Relaxed structures: P4/mmm NbRu(101) on I4/mmm Sr2TiO4(001)

6 cells of NbRu(101) on 5 of Sr2TiO4(001), with [10-1] along [2-10]; the film is strained by −4.8% and −4.8% in the plane and +5.2% along its normal. The learned potential PET-MAD placed the film on the substrate, for up to three pairs of terminations. DFT then relaxed up to 6 Å on each side of the interface, with the rest of the substrate held and the rest of the film rigid, and the same atoms of each slab alone.

The interface (36 Nb, 60 O, 36 Ru, 30 Sr and 15 Ti atoms), relaxed in r2SCAN+rVV10:
177
Lattice="3.8813 7.7626 0 -7.7626 3.8813 0 0 0 44.8" pbc="T T F"
O -3.888 3.88 6.77
O -0.007 3.88 6.77
O -3.888 7.762 6.77
O -0.007 7.762 6.77
O 3.874 7.762 6.77
Sr -1.936 1.946 6.936
Sr -5.817 5.828 6.936
Sr -1.936 5.828 6.936
Sr 1.946 5.828 6.936
Sr -1.936 9.709 6.936
Ti 0.002 0.004 8.71
O -3.884 1.941 8.722
O -0.003 1.942 8.722
O -5.825 3.882 8.723
Ti -3.879 3.885 8.71
O -1.944 3.882 8.723
Ti 0.002 3.885 8.71
O 1.937 3.883 8.723
O -3.884 5.823 8.722
O -0.003 5.823 8.722
Ti -3.879 7.767 8.71
O -1.944 7.764 8.723
Ti 0.002 7.767 8.71
O 1.937 7.764 8.723
O -3.884 9.704 8.722
Sr -1.939 1.944 10.568
Sr -5.82 5.825 10.568
Sr -1.939 5.825 10.568
Sr 1.942 5.825 10.568
Sr -1.939 9.706 10.568
O -3.886 3.882 10.723
O -0.005 3.882 10.723
O -3.886 7.764 10.723
O -0.005 7.763 10.723
O 3.876 7.763 10.723
O -1.941 1.941 13.036
O -5.822 5.822 13.036
O -1.941 5.822 13.036
O 1.941 5.822 13.036
O -1.941 9.703 13.036
Sr 0 0 13.194
Sr -3.881 3.881 13.194
Sr 0 3.881 13.194
Sr -3.881 7.763 13.194
Sr 0 7.763 13.194
O -3.881 1.941 15.025
Ti -1.941 1.941 15.025
O 0 1.941 15.025
O -5.822 3.881 15.025
O -1.941 3.881 15.025
O 1.941 3.881 15.025
Ti -5.822 5.822 15.025
O -3.881 5.822 15.025
Ti -1.941 5.822 15.025
O 0 5.822 15.025
Ti 1.941 5.822 15.025
O -1.941 7.763 15.025
O 1.941 7.763 15.025
O -3.881 9.703 15.025
Ti -1.941 9.703 15.025
Sr 0 0 16.856
Sr -3.881 3.881 16.856
Sr 0 3.881 16.856
Sr -3.881 7.763 16.856
Sr 0 7.763 16.856
O -1.941 1.941 17.015
O -5.822 5.822 17.015
O -1.941 5.822 17.015
O 1.941 5.822 17.015
O -1.941 9.703 17.015
O -3.895 3.824 19.328
O 0 3.884 19.298
O 3.82 7.705 19.344
O -3.866 7.823 19.329
O 0.063 7.823 19.346
Sr -1.922 1.955 19.491
Sr -1.902 5.769 19.483
Sr 1.925 5.81 19.492
Sr -5.859 5.88 19.482
Sr -1.94 9.704 19.483
Ti 0.003 0.038 21.243
O 0.004 1.944 21.232
Ti -3.925 3.865 21.207
O -0.003 5.823 21.235
Ti 0 7.729 21.243
Ti -3.835 7.784 21.211
O -1.989 3.842 21.334
O -5.839 3.894 21.271
Ti 0.001 3.883 21.34
O -3.879 5.824 21.301
O -5.773 7.807 21.336
O -1.92 7.755 21.272
O 1.941 7.765 21.463
O -3.855 9.72 21.45
O -0.023 9.692 21.452
Sr -1.998 5.654 23.057
Sr -5.76 5.995 23.051
Sr -1.939 9.704 23.143
Sr -1.995 1.948 23.166
O -0.004 3.88 23.238
Sr 1.996 5.82 23.169
O 0.116 0.332 23.432
O -0.111 7.431 23.44
O -4.135 3.932 23.495
O -3.626 7.719 23.492
Nb 0.322 0.696 25.337
Ru 0.027 3.854 25.416
Nb -0.316 7.088 25.351
Nb -4.452 3.944 25.452
Nb -3.312 7.712 25.454
Ru -2.441 5.327 26.212
Ru -5.304 6.32 26.21
Ru -0.607 9.262 26.333
Ru -3.254 10.162 26.329
Nb -1.869 2.638 26.393
Nb 1.894 5.157 26.405
Ru 1.95 7.777 26.388
Nb 1.144 3.131 28.307
Nb -1.121 4.643 28.308
Nb -3.866 5.818 28.327
Ru -3.509 3.269 28.515
Ru -6.132 4.474 28.528
Nb 3.275 7.136 28.537
Ru -4.25 8.346 28.493
Nb 0.617 8.4 28.539
Nb -1.945 9.698 28.503
Ru -1.612 7.17 28.551
Ru -1.006 1.899 28.705
Ru 1.034 5.885 28.718
Ru -2.57 5.199 30.699
Ru -5.154 6.481 30.698
Ru 0.025 3.91 30.782
Nb 0.388 1.346 30.915
Nb -2.242 2.673 30.892
Nb -4.815 3.947 30.863
Nb 2.309 5.171 30.917
Nb -0.326 6.5 30.942
Nb -2.899 7.763 30.886
Ru 1.973 7.806 30.902
Ru -0.618 9.11 30.86
Ru -3.204 10.373 30.851
Ru -0.833 2.202 33.243
Ru -3.42 3.496 33.243
Nb 1.431 3.496 33.243
Ru -6.008 4.789 33.243
Nb -1.156 4.789 33.243
Nb -3.744 6.083 33.243
Ru 1.108 6.083 33.243
Ru -1.48 7.377 33.243
Nb 3.372 7.377 33.243
Ru -4.067 8.671 33.243
Nb 0.784 8.671 33.243
Nb -1.803 9.964 33.243
Nb 0.699 2.012 35.572
Nb -1.888 3.306 35.572
Nb -4.476 4.6 35.572
Nb 2.64 5.894 35.572
Nb 0.052 7.188 35.572
Nb -2.535 8.481 35.572
Ru 0.384 4.618 35.811
Ru -2.204 5.912 35.811
Ru -4.792 7.205 35.811
Ru 2.324 8.499 35.811
Ru -0.263 9.793 35.811
Ru -2.851 11.087 35.811
Ru -0.591 2.671 37.815
Ru -3.179 3.964 37.815
Ru -5.766 5.258 37.815
Ru 1.349 6.552 37.815
Ru -1.238 7.846 37.815
Ru -3.826 9.139 37.815
Nb 1.669 3.958 38.085
Nb -0.919 5.252 38.085
Nb -3.506 6.546 38.085
Nb 3.609 7.839 38.085
Nb 1.022 9.133 38.085
Nb -1.566 10.427 38.085

The strained slab of P4/mmm NbRu(101) alone (36 Nb and 36 Ru atoms), relaxed in r2SCAN+rVV10:
72
Lattice="3.8813 7.7626 0 -7.7626 3.8813 0 0 0 25.6" pbc="T T F"
Nb 0.392 1.39 6.761
Nb -2.196 2.683 6.761
Nb -4.783 3.977 6.761
Nb 2.333 5.271 6.761
Nb -0.255 6.565 6.761
Nb -2.843 7.859 6.761
Ru 0.071 3.982 7.028
Ru -2.517 5.276 7.028
Ru -5.104 6.57 7.028
Ru 2.012 7.864 7.028
Ru -0.576 9.157 7.028
Ru -3.163 10.451 7.028
Ru -0.91 2.019 9.2
Ru -3.498 3.312 9.2
Nb 1.353 3.311 9.207
Ru -6.086 4.606 9.2
Nb -1.235 4.605 9.207
Nb -3.822 5.899 9.207
Ru 1.03 5.9 9.2
Ru -1.557 7.194 9.2
Nb 3.294 7.192 9.207
Ru -4.145 8.487 9.2
Nb 0.706 8.486 9.207
Nb -1.882 9.78 9.207
Ru 0.089 4.018 11.516
Ru -2.499 5.312 11.516
Ru -5.086 6.606 11.516
Ru 2.03 7.899 11.516
Ru -0.558 9.193 11.516
Ru -3.146 10.487 11.516
Nb 0.414 1.435 11.639
Nb -2.173 2.728 11.639
Nb -4.761 4.022 11.639
Nb 2.355 5.316 11.639
Nb -0.233 6.61 11.639
Nb -2.82 7.903 11.639
Ru -0.694 2.452 13.981
Ru -3.282 3.745 13.981
Nb 1.57 3.745 13.981
Ru -5.869 5.039 13.981
Nb -1.018 5.039 13.981
Nb -3.605 6.333 13.981
Ru 1.246 6.333 13.981
Ru -1.341 7.627 13.981
Nb 3.51 7.627 13.981
Ru -3.929 8.921 13.981
Nb 0.923 8.921 13.981
Nb -1.665 10.214 13.981
Nb 0.838 2.262 16.309
Nb -1.75 3.556 16.309
Nb -4.338 4.85 16.309
Nb 2.778 6.144 16.309
Nb 0.191 7.437 16.309
Nb -2.397 8.731 16.309
Ru -1.419 0.986 16.548
Ru -4.006 2.28 16.548
Ru -6.594 3.574 16.548
Ru 0.522 4.868 16.548
Ru -2.066 6.161 16.548
Ru -4.653 7.455 16.548
Ru -0.453 2.921 18.552
Ru -3.04 4.214 18.552
Ru -5.628 5.508 18.552
Ru 1.488 6.802 18.552
Ru -1.1 8.096 18.552
Ru -3.687 9.389 18.552
Nb -0.134 0.327 18.823
Nb -2.721 1.62 18.823
Nb -5.309 2.914 18.823
Nb 1.807 4.208 18.823
Nb -0.78 5.502 18.823
Nb -3.368 6.795 18.823
